Relaxed structures from a DFT study of the reaction O-H* + Ti(NMe2)4 → O-Ti(NMe2)3* + HNMe2 (first ligand exchange) on amorphous Ta2O5 with 4.7 OH per nm²

They can include metastable forms and reference structures, such as a clean host or a free molecule. Learned potentials proposed many of the starting structures, and made any amorphous part.

A slab (C8H36N4O66Ta24Ti), relaxed in r2SCAN+rVV10 with the first 49 atoms held:
139
Lattice="11.1278 0 0 -0.443 11.4116 0 0 0 32.5" pbc="T T F"
H 3.724 9.519 6
H 2.882 7.387 6.176
O 2.842 9.295 6.318
O 2.924 6.495 6.567
H 0.595 9.244 6.573
H 1.854 0.684 7.546
O 0.745 9.534 7.479
H 6.773 5.905 7.679
O 9.882 7.999 7.74
O 7.698 6.181 7.752
O 4.599 10.291 7.785
O 2.536 0.328 8.125
O 4.84 5.154 8.054
Ta 2.679 9.712 8.248
Ta 3.183 6.081 8.387
O 7.596 0.341 8.471
O 9.711 10.951 8.577
H 5.228 4.593 8.747
O 1.61 5.16 8.701
O 10.525 2.332 8.774
O 10.202 5.142 8.752
Ta 9.133 6.652 8.841
O 3.209 7.957 8.753
Ta 5.841 0.005 9.033
O 1.934 2.64 8.963
Ta 10.502 9.309 9.037
O 4.866 1.625 9.154
Ta 9.224 1.087 9.33
Ta 0.371 3.85 9.551
O 7.918 2.576 9.663
O 1.227 9.525 9.707
Ta 3.028 1.444 9.814
O 8.508 8.423 9.819
O 3.427 10.754 9.916
O -0.254 7.551 10.129
O 3.652 5.793 10.381
O 8.093 5.995 10.474
O 5.946 4.169 10.618
O 5.814 10.594 10.649
Ta 7.89 4.029 10.814
O 9.86 3.814 10.904
O 9.649 0.663 11.041
O 5.704 8.032 10.97
O 10.435 9.963 11.014
O 1.763 1.004 11.234
O 3.557 2.826 11.165
O 1.224 3.877 11.188
Ta 7.494 7.897 11.373
O 2.809 8.551 11.393
Ta 4.329 4.61 11.552
Ta 0.793 8.432 11.557
Ta 4.366 9.523 11.564
Ta 0.215 0.001 12.227
O 1.25 6.779 12.437
O -0.04 2.034 12.539
O 7.71 9.388 12.48
O 3.763 11.152 12.518
O 8.001 3.528 12.59
Ta 1.948 2.715 12.718
O 10.219 8.083 12.728
O 0.997 9.997 12.714
O 5.38 5.514 12.869
Ta 10.045 3.59 12.984
O 2.931 4.583 12.977
O 9.979 5.425 12.975
O 7.705 6.807 12.988
O 4.878 8.992 13.323
O 3.567 2.23 13.64
O 9.684 11.108 13.697
O 1.585 0.87 13.789
O 0.797 3.914 13.858
Ta 1.768 5.851 14.028
Ta 3.424 0.329 14.075
Ta 9.639 6.993 14.09
Ta 8.181 10.148 14.189
O 6.688 11.266 14.238
Ta 6.516 5.904 14.316
O 3.102 7.119 14.293
O 9.396 3.088 14.724
O 0.142 6.641 14.916
O 2.847 9.977 14.943
O 8.663 8.458 14.975
Ta 4.146 8.587 15.048
O 8.333 5.608 15.138
O 6.248 4.233 15.231
O 5.697 7.197 15.264
O 4.713 0.743 15.48
Ta 7.955 3.613 15.82
O 2.277 5.362 15.922
Ta 6.394 0.151 16.095
O 5.303 9.705 16.094
O 7.315 1.917 16.19
O 7.954 10.67 16.208
H 1.641 4.831 16.411
H 2.916 6.879 16.59
H 1.301 9.044 16.745
O 3.417 7.709 16.823
H 8.212 10.031 16.877
H 0.051 7.872 17.158
H 5.31 5.99 17.543
H 5.824 8.346 17.485
H 2.578 10.79 17.476
O 8.474 4.099 17.586
C 0.672 8.685 17.558
H 7.031 6.317 17.836
H -0.003 9.505 17.851
O 6.231 0.123 17.994
C 6.018 6.458 18.226
H 8.397 3.458 18.298
N 5.699 7.884 18.388
H 5.124 10.891 18.386
H 3.625 0.655 18.529
C 2.773 11.048 18.519
H 3.002 5.573 18.615
N 1.454 8.224 18.694
Ti 3.394 8.201 18.738
H 7.677 8.258 19.077
N 3.73 10.113 19.102
H 1.819 11.045 19.063
H 5.951 5.971 19.2
C 6.636 8.497 19.335
H 6.514 9.578 19.336
H -0.056 6.9 19.357
C 3.149 5.603 19.701
C 0.559 7.738 19.722
H 3.933 4.872 19.942
H -0.142 8.527 20.037
N 3.505 6.936 20.146
H 2.214 5.265 20.169
H 6.445 8.108 20.338
C 3.99 10.458 20.492
H 4.856 0.058 20.561
H 1.111 7.408 20.601
H 4.721 9.777 20.933
H 3.077 10.438 21.107
C 3.74 7.005 21.564
H 4.601 6.387 21.861
H 3.933 8.03 21.883
H 2.871 6.637 22.129

A slab (C8H36N4O66Ta24Ti), relaxed in r2SCAN+rVV10 with the first 49 atoms held:
139
Lattice="11.1278 0 0 -0.443 11.4116 0 0 0 32.5" pbc="T T F"
H 3.724 9.519 6
H 2.882 7.387 6.176
O 2.842 9.295 6.318
O 2.924 6.495 6.567
H 0.595 9.244 6.573
H 1.854 0.684 7.546
O 0.745 9.534 7.479
H 6.773 5.905 7.679
O 9.882 7.999 7.74
O 7.698 6.181 7.752
O 4.599 10.291 7.785
O 2.536 0.328 8.125
O 4.84 5.154 8.054
Ta 2.679 9.712 8.248
Ta 3.183 6.081 8.387
O 7.596 0.341 8.471
O 9.711 10.951 8.577
H 5.228 4.593 8.747
O 1.61 5.16 8.701
O 10.525 2.332 8.774
O 10.202 5.142 8.752
Ta 9.133 6.652 8.841
O 3.209 7.957 8.753
Ta 5.841 0.005 9.033
O 1.934 2.64 8.963
Ta 10.502 9.309 9.037
O 4.866 1.625 9.154
Ta 9.224 1.087 9.33
Ta 0.371 3.85 9.551
O 7.918 2.576 9.663
O 1.227 9.525 9.707
Ta 3.028 1.444 9.814
O 8.508 8.423 9.819
O 3.427 10.754 9.916
O -0.254 7.551 10.129
O 3.652 5.793 10.381
O 8.093 5.995 10.474
O 5.946 4.169 10.618
O 5.814 10.594 10.649
Ta 7.89 4.029 10.814
O 9.86 3.814 10.904
O 9.649 0.663 11.041
O 5.704 8.032 10.97
O 10.435 9.963 11.014
O 1.763 1.004 11.234
O 3.557 2.826 11.165
O 1.224 3.877 11.188
Ta 7.494 7.897 11.373
O 2.809 8.551 11.393
Ta 0.796 8.434 11.549
Ta 4.333 4.611 11.551
Ta 4.37 9.519 11.587
Ta 0.222 0.001 12.221
O 1.233 6.766 12.401
O -0.049 2.031 12.537
O 7.698 9.4 12.478
O 3.754 11.165 12.514
O 7.998 3.518 12.587
Ta 1.942 2.717 12.717
O 10.214 8.086 12.719
O 0.999 9.997 12.715
O 5.379 5.514 12.877
Ta 10.041 3.587 12.984
O 2.93 4.584 12.968
O 9.965 5.426 12.961
O 7.694 6.818 12.989
O 4.867 9.011 13.349
O 3.553 2.239 13.647
O 9.699 11.1 13.705
O 1.576 0.871 13.786
O 0.787 3.922 13.841
Ta 1.778 5.86 13.996
Ta 3.414 0.331 14.072
Ta 9.646 6.983 14.078
O 3.097 7.158 14.224
Ta 8.197 10.143 14.176
O 6.71 11.314 14.238
Ta 6.507 5.925 14.328
O 9.387 3.104 14.727
O 0.153 6.637 14.903
O 8.677 8.462 14.958
O 2.853 9.998 14.963
O 8.327 5.625 15.127
Ta 4.117 8.571 15.1
O 6.242 4.25 15.238
O 5.69 7.223 15.28
O 4.72 0.766 15.463
Ta 7.945 3.625 15.827
O 2.335 5.346 15.847
Ta 6.391 0.127 16.039
O 7.327 1.928 16.201
O 5.248 9.75 16.184
O 7.937 10.619 16.197
H 0.279 8.777 16.271
H 1.72 4.927 16.454
H 2.978 6.797 16.478
O 3.341 7.688 16.765
H 8.115 9.91 16.822
H 1.496 9.624 17.205
C 0.574 9.039 17.295
H 10.323 6.69 17.361
O 8.466 4.17 17.577
H 4.181 4.491 17.606
H 4.918 6.082 17.728
H -0.2 9.694 17.725
H 4.135 9.691 17.926
O 6.354 0.229 17.999
N 0.777 7.861 18.111
H 8.524 3.562 18.316
C 4.393 5.316 18.299
C 10.714 7.078 18.31
H 6.831 0.957 18.401
Ti 2.548 7.64 18.716
H 5.594 8.076 18.69
H 9.914 7.676 18.776
H 2.147 3.994 18.935
N 3.172 5.838 18.889
N 3.925 9.343 18.864
H -0.207 6.228 18.963
H 5.07 4.938 19.081
H 2.454 10.783 19.311
C 5.211 8.83 19.379
H 5.937 9.643 19.449
C 2.463 4.805 19.609
H 4.128 11.309 19.611
C 3.433 10.469 19.675
H 1.58 5.213 20.1
H 0.353 8.947 20.349
H 3.1 4.344 20.38
H 5.055 8.384 20.361
N 2.092 7.806 20.612
H 3.327 10.141 20.707
C 0.982 8.561 21.15
H 3.717 6.678 21.31
C 2.916 7.311 21.693
H 0.359 7.937 21.81
H 1.319 9.415 21.762
H 3.372 8.129 22.277
H 2.323 6.718 22.406

A slab (C8H36N4O66Ta24Ti), relaxed in r2SCAN+rVV10 with the first 49 atoms held:
139
Lattice="11.1278 0 0 -0.443 11.4116 0 0 0 32.5" pbc="T T F"
H 3.724 9.519 6
H 2.882 7.387 6.176
O 2.842 9.295 6.318
O 2.924 6.495 6.567
H 0.595 9.244 6.573
H 1.854 0.684 7.546
O 0.745 9.534 7.479
H 6.773 5.905 7.679
O 9.882 7.999 7.74
O 7.698 6.181 7.752
O 4.599 10.292 7.785
O 2.536 0.328 8.125
O 4.84 5.154 8.054
Ta 2.679 9.712 8.248
Ta 3.183 6.081 8.387
O 7.596 0.341 8.471
O 9.711 10.951 8.577
H 5.228 4.592 8.747
O 1.61 5.16 8.701
O 10.525 2.332 8.774
O 10.202 5.142 8.752
Ta 9.133 6.652 8.841
O 3.209 7.957 8.753
Ta 5.841 0.005 9.033
O 1.934 2.64 8.963
Ta 10.502 9.309 9.037
O 4.866 1.625 9.154
Ta 9.224 1.087 9.33
Ta 0.372 3.85 9.551
O 7.918 2.576 9.663
O 1.227 9.526 9.707
Ta 3.028 1.444 9.814
O 8.508 8.423 9.819
O 3.427 10.754 9.916
O -0.254 7.551 10.128
O 3.652 5.792 10.381
O 8.093 5.994 10.474
O 5.946 4.169 10.618
O 5.814 10.594 10.649
Ta 7.89 4.029 10.814
O 9.86 3.814 10.904
O 9.649 0.663 11.041
O 5.704 8.032 10.97
O 10.435 9.963 11.014
O 1.763 1.004 11.234
O 3.557 2.826 11.165
O 1.224 3.877 11.188
Ta 7.494 7.897 11.373
O 2.809 8.551 11.393
Ta 4.332 4.614 11.548
Ta 0.814 8.434 11.544
Ta 4.347 9.569 11.652
Ta -0.2 11.403 12.213
O 1.225 6.759 12.405
O -0.042 2.031 12.542
O 7.739 9.405 12.457
O 8.015 3.52 12.591
Ta 1.964 2.693 12.7
O 10.223 8.11 12.74
O 0.985 9.965 12.734
O 3.686 11.146 12.662
O 9.961 5.438 12.949
O 5.383 5.485 12.898
Ta 10.058 3.597 12.955
O 2.937 4.588 12.952
O 7.701 6.81 13.001
O 4.864 8.966 13.35
O 1.611 0.851 13.711
O 3.545 2.291 13.741
O 9.748 11.102 13.716
O 0.801 3.931 13.807
Ta 1.768 5.838 13.994
Ta 9.656 6.993 14.07
O 3.082 7.159 14.215
Ta 8.249 10.12 14.151
O 6.811 11.291 14.235
Ta 3.42 0.411 14.274
Ta 6.519 5.901 14.323
O 9.46 3.157 14.742
O 0.148 6.594 14.908
O 8.647 8.436 14.978
Ta 4.087 8.498 15.133
O 2.991 10.042 15.112
O 8.369 5.65 15.156
O 6.335 4.236 15.28
O 5.706 7.182 15.284
O 4.999 0.781 15.418
H 1.06 2.558 15.52
H 0.791 8.688 15.692
H 0.388 10.402 15.666
O 2.336 5.292 15.831
H 0.352 1.009 15.93
Ta 8.088 3.754 15.871
Ta 6.644 0.313 16.092
O 5.514 9.653 16.114
H 3.54 3.008 16.185
O 8.098 10.722 16.203
C 1.054 1.77 16.274
O 7.503 2.009 16.274
C 0.339 9.496 16.273
H 1.738 4.753 16.356
H 10.412 9.242 16.436
N 2.41 1.215 16.474
H 6.106 9.078 16.612
H 3.099 6.794 16.689
O 3.441 7.709 16.763
H 8.436 10.188 16.926
C 3.269 2.309 16.981
H 0.668 2.204 17.204
H 4.198 1.917 17.398
N 1.007 9.66 17.542
O 8.644 4.23 17.626
H 2.744 2.881 17.758
O 6.312 0.154 17.95
Ti 1.867 11.247 17.969
H 1.314 7.647 18.06
H 4.954 11.286 18.273
H 8.573 3.627 18.371
C 0.812 8.544 18.438
H -0.259 8.317 18.54
H 10.05 0.819 18.713
H 3.574 8.918 18.719
H 10.164 10.55 18.798
N 0.977 0.566 19.142
N 3.496 11.003 19.067
C 10.728 0.127 19.239
H 0.473 2.599 19.445
H 1.206 8.769 19.431
C 3.809 9.64 19.501
H 4.882 9.557 19.723
H 4.174 1.567 19.772
C 1.141 1.821 19.848
H 2.161 2.197 19.779
C 4.263 0.54 20.128
H 10.397 0.084 20.286
H 3.267 9.372 20.42
H 5.303 0.404 20.452
H 0.899 1.709 20.914
H 3.614 0.412 21.004

A slab (C6H29N3O66Ta24Ti), relaxed in r2SCAN+rVV10 with the first 49 atoms held:
129
Lattice="11.1278 0 0 -0.443 11.4116 0 0 0 32.5" pbc="T T F"
H 3.724 9.519 6
H 2.882 7.387 6.176
O 2.842 9.295 6.318
O 2.924 6.495 6.567
H 0.595 9.244 6.573
H 1.854 0.684 7.546
O 0.745 9.534 7.479
H 6.773 5.905 7.679
O 9.882 7.999 7.74
O 7.698 6.181 7.752
O 4.599 10.291 7.785
O 2.536 0.328 8.125
O 4.84 5.154 8.054
Ta 2.679 9.712 8.248
Ta 3.183 6.081 8.387
O 7.596 0.341 8.471
O 9.711 10.951 8.577
H 5.228 4.593 8.747
O 1.61 5.16 8.701
O 10.525 2.332 8.774
O 10.202 5.142 8.752
Ta 9.133 6.652 8.841
O 3.209 7.957 8.753
Ta 5.841 0.005 9.033
O 1.934 2.64 8.963
Ta 10.502 9.309 9.037
O 4.866 1.625 9.154
Ta 9.224 1.087 9.33
Ta 0.371 3.85 9.551
O 7.918 2.576 9.663
O 1.227 9.525 9.707
Ta 3.028 1.444 9.814
O 8.508 8.423 9.819
O 3.427 10.754 9.916
O -0.254 7.551 10.129
O 3.652 5.793 10.381
O 8.093 5.995 10.474
O 5.946 4.169 10.618
O 5.814 10.594 10.649
Ta 7.89 4.029 10.814
O 9.86 3.814 10.904
O 9.649 0.663 11.041
O 5.704 8.032 10.97
O 10.435 9.963 11.014
O 1.763 1.004 11.234
O 3.557 2.826 11.165
O 1.224 3.877 11.188
Ta 7.494 7.897 11.373
O 2.809 8.551 11.393
Ta 4.331 4.611 11.548
Ta 0.824 8.454 11.523
Ta 4.388 9.51 11.632
Ta 0.23 0.002 12.219
O 1.205 6.73 12.33
O 7.713 9.41 12.464
O 3.742 11.214 12.505
O -0.046 2.035 12.554
O 8.011 3.517 12.588
Ta 1.954 2.706 12.72
O 10.225 8.101 12.721
O 0.998 9.991 12.72
O 5.381 5.507 12.89
Ta 10.045 3.597 12.976
O 2.928 4.588 12.951
O 9.966 5.436 13.001
O 7.704 6.831 13.006
O 4.839 9.02 13.339
O 3.54 2.268 13.71
O 9.7 11.109 13.695
O 1.598 0.864 13.763
O 0.801 3.925 13.849
Ta 1.737 5.875 13.924
Ta 3.44 0.329 14.083
Ta 9.66 7.03 14.084
O 3.054 7.169 14.119
Ta 8.194 10.158 14.158
O 6.715 11.321 14.237
Ta 6.486 5.963 14.331
O 9.399 3.156 14.743
O 0.177 6.678 14.895
O 8.661 8.488 14.972
O 2.859 10.049 15.022
O 8.337 5.678 15.163
Ta 3.951 8.488 15.192
O 6.277 4.308 15.284
O 5.644 7.246 15.271
O 4.811 0.762 15.445
O 2.382 5.294 15.801
Ta 8.026 3.773 15.862
H 2.054 4.419 16.045
Ta 6.511 0.337 16.053
O 5.4 9.701 16.121
O 7.341 2.044 16.23
O 7.985 10.742 16.176
H 4.12 3.489 16.441
H 6.045 9.106 16.522
O 3.32 7.703 16.701
H 2.891 2.304 16.931
H 8.358 10.261 16.918
C 3.609 3.058 17.304
H 0.397 6.168 17.404
O 8.614 4.2 17.606
Ti 3.042 5.987 17.738
H 4.357 2.493 17.883
O 6.353 0.169 17.965
N 2.954 4.067 18.109
H 6.283 7.644 18.268
H 8.529 3.632 18.376
C 0.407 6.584 18.417
H -0.019 7.596 18.354
H 4.656 8.359 18.443
H 5.493 10.855 18.433
N 4.718 6.27 18.655
C 5.321 7.578 18.81
H 6.584 5.313 18.865
H 1.607 2.685 18.97
H 10.864 5.97 19.035
N 1.75 6.609 18.954
H 5.164 4.275 19.13
C 2.33 3.464 19.265
C 5.565 5.275 19.279
H 3.073 2.97 19.912
H 1.808 4.214 19.857
H 5.546 7.778 19.869
C 1.841 7.2 20.26
H 1.492 8.244 20.254
H 5.657 5.454 20.362
H 2.873 7.182 20.608
H 1.22 6.657 20.99

A slab (C6H29N3O66Ta24Ti), relaxed in r2SCAN+rVV10 with the first 49 atoms held:
129
Lattice="11.1278 0 0 -0.443 11.4116 0 0 0 32.5" pbc="T T F"
H 3.724 9.519 6
H 2.882 7.387 6.176
O 2.842 9.295 6.318
O 2.924 6.495 6.567
H 0.595 9.244 6.573
H 1.854 0.684 7.546
O 0.745 9.534 7.479
H 6.773 5.905 7.679
O 9.882 7.999 7.74
O 7.698 6.181 7.752
O 4.599 10.291 7.785
O 2.536 0.328 8.125
O 4.84 5.154 8.054
Ta 2.679 9.712 8.248
Ta 3.183 6.081 8.387
O 7.596 0.341 8.471
O 9.711 10.951 8.577
H 5.228 4.593 8.747
O 1.61 5.16 8.701
O 10.525 2.332 8.774
O 10.202 5.142 8.752
Ta 9.133 6.652 8.841
O 3.209 7.957 8.753
Ta 5.841 0.005 9.033
O 1.934 2.64 8.963
Ta 10.502 9.309 9.037
O 4.866 1.625 9.154
Ta 9.224 1.087 9.33
Ta 0.371 3.85 9.551
O 7.918 2.576 9.663
O 1.227 9.525 9.707
Ta 3.028 1.444 9.814
O 8.508 8.423 9.819
O 3.427 10.754 9.916
O -0.254 7.551 10.129
O 3.652 5.793 10.381
O 8.093 5.995 10.474
O 5.946 4.169 10.618
O 5.814 10.594 10.649
Ta 7.89 4.029 10.814
O 9.86 3.814 10.904
O 9.649 0.663 11.041
O 5.704 8.032 10.97
O 10.435 9.963 11.014
O 1.763 1.004 11.234
O 3.557 2.826 11.165
O 1.224 3.877 11.188
Ta 7.494 7.897 11.373
O 2.809 8.551 11.393
Ta 4.335 4.611 11.545
Ta 0.828 8.457 11.519
Ta 4.389 9.514 11.634
Ta 0.23 0.002 12.221
O 1.203 6.709 12.295
O 7.726 9.408 12.462
O 3.746 11.226 12.505
O -0.054 2.033 12.559
O 8.011 3.512 12.587
Ta 1.947 2.705 12.718
O 10.253 8.103 12.745
O 1.003 9.994 12.715
O 2.931 4.589 12.946
O 5.383 5.51 12.886
Ta 10.043 3.601 12.981
O 9.957 5.442 12.99
O 7.707 6.838 13.009
O 4.836 9.029 13.339
O 3.528 2.284 13.731
O 9.702 11.109 13.699
O 1.601 0.865 13.759
O 0.798 3.93 13.834
Ta 1.75 5.886 13.89
Ta 3.448 0.34 14.085
Ta 9.671 7.021 14.093
O 3.021 7.225 14.082
Ta 8.197 10.154 14.163
O 6.709 11.301 14.244
Ta 6.484 5.968 14.331
O 9.399 3.2 14.761
O 0.193 6.636 14.903
O 8.664 8.483 14.973
O 2.863 10.067 15.032
O 8.331 5.691 15.165
Ta 3.939 8.493 15.202
O 6.272 4.312 15.28
O 5.618 7.235 15.278
O 4.813 0.773 15.453
O 2.523 5.269 15.732
Ta 8.007 3.774 15.883
H 2.521 4.312 15.85
Ta 6.511 0.335 16.064
O 5.404 9.687 16.128
O 7.344 2.036 16.233
O 7.986 10.741 16.179
H 6.094 9.093 16.447
H 0.284 4.316 16.627
O 3.211 7.73 16.672
H 1.157 2.787 16.82
H 8.395 10.305 16.931
H -0.201 8.61 17.018
C 0.742 3.654 17.367
H 1.489 8.986 17.392
O 8.481 4.247 17.637
H 4.765 5.07 17.58
Ti 2.384 6.127 17.649
C 0.588 8.524 17.785
H 9.088 4.945 17.913
O 6.328 0.157 17.964
H -0.059 3.251 18.005
H 9.898 6.66 17.97
N 0.815 7.133 18.14
N 1.74 4.35 18.153
H 5.688 6.457 18.179
H 5.473 10.839 18.429
C 4.957 5.685 18.471
C 10.732 6.583 18.7
H 0.253 9.096 18.663
H 2.663 2.568 18.83
H 10.879 5.544 18.994
N 3.732 6.268 18.966
C 2.218 3.498 19.22
H 5.434 5.029 19.214
H 10.404 7.149 19.585
H 2.966 4.02 19.814
H 4.57 8.025 19.759
H 1.394 3.196 19.886
C 3.918 7.185 20.054
H 2.958 7.594 20.368
H 4.39 6.699 20.92

A slab (C6H29N3O66Ta24Ti), relaxed in r2SCAN+rVV10 with the first 49 atoms held:
129
Lattice="11.1278 0 0 -0.443 11.4116 0 0 0 32.5" pbc="T T F"
H 3.724 9.519 6
H 2.882 7.387 6.176
O 2.842 9.295 6.318
O 2.924 6.495 6.567
H 0.595 9.244 6.573
H 1.854 0.684 7.546
O 0.745 9.534 7.479
H 6.773 5.905 7.679
O 9.882 7.999 7.74
O 7.698 6.181 7.752
O 4.599 10.291 7.785
O 2.536 0.328 8.125
O 4.84 5.154 8.054
Ta 2.679 9.712 8.248
Ta 3.183 6.081 8.387
O 7.596 0.341 8.471
O 9.711 10.951 8.577
H 5.228 4.593 8.747
O 1.61 5.16 8.701
O 10.525 2.332 8.774
O 10.202 5.142 8.752
Ta 9.133 6.652 8.841
O 3.209 7.957 8.753
Ta 5.841 0.005 9.033
O 1.934 2.64 8.963
Ta 10.502 9.309 9.037
O 4.866 1.625 9.154
Ta 9.224 1.087 9.33
Ta 0.371 3.85 9.551
O 7.918 2.576 9.663
O 1.227 9.525 9.707
Ta 3.028 1.444 9.814
O 8.508 8.423 9.819
O 3.427 10.754 9.916
O -0.254 7.551 10.129
O 3.652 5.793 10.381
O 8.093 5.995 10.474
O 5.946 4.169 10.618
O 5.814 10.594 10.649
Ta 7.89 4.029 10.814
O 9.86 3.814 10.904
O 9.649 0.663 11.041
O 5.704 8.032 10.97
O 10.435 9.963 11.014
O 1.763 1.004 11.234
O 3.557 2.826 11.165
O 1.224 3.877 11.188
Ta 7.494 7.897 11.373
O 2.809 8.551 11.393
Ta 4.334 4.612 11.544
Ta 0.829 8.456 11.52
Ta 4.389 9.513 11.636
Ta 0.23 0.002 12.219
O 1.204 6.71 12.298
O 7.727 9.409 12.46
O 3.742 11.225 12.503
O -0.053 2.034 12.556
O 8.01 3.515 12.588
Ta 1.947 2.706 12.717
O 10.253 8.102 12.748
O 1.005 9.995 12.714
O 2.933 4.588 12.946
O 5.378 5.53 12.877
Ta 10.044 3.599 12.984
O 9.955 5.441 13
O 7.708 6.841 13.009
O 4.835 9.031 13.342
O 3.527 2.28 13.73
O 9.704 11.108 13.699
O 1.596 0.865 13.759
O 0.8 3.93 13.834
Ta 1.752 5.885 13.895
Ta 3.441 0.336 14.083
Ta 9.676 7.021 14.098
O 3.02 7.227 14.089
Ta 8.2 10.152 14.16
O 6.709 11.299 14.238
Ta 6.478 5.979 14.323
O 9.405 3.185 14.76
O 0.198 6.64 14.905
O 8.662 8.482 14.972
O 2.857 10.067 15.035
O 6.262 4.308 15.248
O 8.321 5.692 15.166
Ta 3.934 8.493 15.211
O 5.615 7.24 15.28
O 4.809 0.771 15.451
O 2.528 5.263 15.727
Ta 7.997 3.783 15.856
H 2.503 4.309 15.862
Ta 6.508 0.334 16.05
O 5.397 9.696 16.143
O 7.348 2.039 16.201
O 7.985 10.737 16.176
H 6.082 9.1 16.469
O 3.212 7.728 16.681
H 1.051 2.817 16.833
H 0.259 4.407 16.796
H 8.38 10.279 16.922
H 1.236 8.765 17.141
H 10.667 8.265 17.29
H 4.917 5.188 17.392
C 0.751 3.684 17.451
O 8.445 4.259 17.625
Ti 2.468 6.084 17.67
C 0.504 8.334 17.819
O 6.358 0.197 17.963
H -0.005 3.308 18.159
N 1.864 4.285 18.156
H 5.847 6.444 18.222
N 0.921 7.027 18.293
H 8.565 3.666 18.372
C 5.099 5.648 18.373
H 5.493 10.891 18.44
H 2.785 2.44 18.642
H 10.075 6.347 18.639
H 0.361 9.026 18.664
N 3.872 6.159 18.934
H 5.556 4.875 19.01
C 2.408 3.359 19.121
C -0.097 6.48 19.169
H 0.216 5.517 19.569
H 3.225 3.822 19.672
H 1.638 3.04 19.844
H 10.84 7.162 20.011
H 4.71 7.69 20.108
C 4.033 6.824 20.195
H 3.069 7.18 20.557
H 4.465 6.155 20.955

A slab (C6H29N3O66Ta24Ti), relaxed in r2SCAN+rVV10 with the first 49 atoms held:
129
Lattice="11.1278 0 0 -0.443 11.4116 0 0 0 32.5" pbc="T T F"
H 3.724 9.519 6
H 2.882 7.387 6.176
O 2.842 9.295 6.318
O 2.924 6.495 6.567
H 0.595 9.244 6.573
H 1.854 0.684 7.546
O 0.745 9.534 7.479
H 6.773 5.905 7.679
O 9.882 7.999 7.74
O 7.698 6.181 7.752
O 4.599 10.292 7.785
O 2.536 0.328 8.125
O 4.84 5.154 8.054
Ta 2.679 9.712 8.248
Ta 3.183 6.081 8.387
O 7.596 0.341 8.471
O 9.711 10.951 8.577
H 5.228 4.592 8.747
O 1.61 5.16 8.701
O 10.525 2.332 8.774
O 10.202 5.142 8.752
Ta 9.133 6.652 8.841
O 3.209 7.957 8.753
Ta 5.841 0.005 9.033
O 1.934 2.64 8.963
Ta 10.502 9.309 9.037
O 4.866 1.625 9.154
Ta 9.224 1.087 9.33
Ta 0.372 3.85 9.551
O 7.918 2.576 9.663
O 1.227 9.526 9.707
Ta 3.028 1.444 9.814
O 8.508 8.423 9.819
O 3.427 10.754 9.916
O -0.254 7.551 10.128
O 3.652 5.792 10.381
O 8.093 5.994 10.474
O 5.946 4.169 10.618
O 5.814 10.594 10.649
Ta 7.89 4.029 10.814
O 9.86 3.814 10.904
O 9.649 0.663 11.041
O 5.704 8.032 10.97
O 10.435 9.963 11.014
O 1.763 1.004 11.234
O 3.557 2.826 11.165
O 1.224 3.877 11.188
Ta 7.494 7.897 11.373
O 2.809 8.551 11.393
Ta 4.328 4.621 11.56
Ta 0.798 8.419 11.562
Ta 4.37 9.516 11.569
Ta -0.239 11.403 12.235
O -0.042 2.029 12.528
O 1.277 6.79 12.467
O 7.707 9.384 12.476
O 3.768 11.139 12.524
O 8.004 3.518 12.589
Ta 1.95 2.709 12.702
O 10.227 8.077 12.722
O 0.994 9.994 12.716
O 5.348 5.576 12.876
Ta 10.046 3.582 12.972
O 2.923 4.581 12.966
O 9.984 5.422 12.968
O 7.702 6.798 12.981
O 4.871 8.954 13.336
O 3.571 2.225 13.636
O 9.656 11.112 13.698
O 1.578 0.875 13.788
O 0.788 3.904 13.841
Ta 3.417 0.334 14.068
Ta 1.745 5.808 14.075
Ta 9.647 6.986 14.077
Ta 8.155 10.142 14.198
O 6.606 11.202 14.207
Ta 6.5 5.94 14.322
O 3.068 7.1 14.427
O 9.41 3.099 14.724
O 0.137 6.627 14.936
O 8.631 8.435 14.923
O 2.819 9.976 14.945
Ta 4.076 8.593 15.047
O 8.324 5.6 15.119
O 6.237 4.243 15.175
O 5.745 7.227 15.35
O 4.702 0.709 15.474
Ta 7.948 3.64 15.779
O 2.282 5.129 15.845
Ta 6.417 0.185 16.074
O 7.303 1.917 16.081
H 1.819 4.387 16.242
O 5.292 9.643 16.234
O 7.868 10.586 16.203
H 3.246 6.98 16.94
O 3.686 7.843 16.923
H 7.824 9.832 16.856
H 4.5 5.445 16.99
H 8.072 6.886 17.183
H 9.37 8.056 17.445
O 8.414 4.075 17.563
Ti 5.57 8.28 17.782
C 8.467 7.615 17.886
H 3.325 10.244 17.866
O 6.29 0.238 17.962
H 5.508 4.435 18.016
C 4.863 5.325 18.008
N 7.476 8.643 18.194
H 8.333 3.436 18.278
N 5.591 6.485 18.484
H 5.563 10.871 18.517
H 4.002 5.098 18.655
H 8.773 7.082 18.796
H 8.961 10.025 18.799
C 3.464 9.996 18.916
H 2.67 9.298 19.209
N 4.786 9.414 19.15
C 8.04 9.56 19.176
H 7.345 10.358 19.426
H 6.97 5.302 19.549
H 3.351 10.916 19.504
C 6.289 6.149 19.709
H 6.878 6.989 20.075
H 8.312 9.023 20.098
H 5.581 5.858 20.498
C 5 9.205 20.571
H 5.989 8.794 20.763
H 4.254 8.517 20.99
H 4.917 10.155 21.117
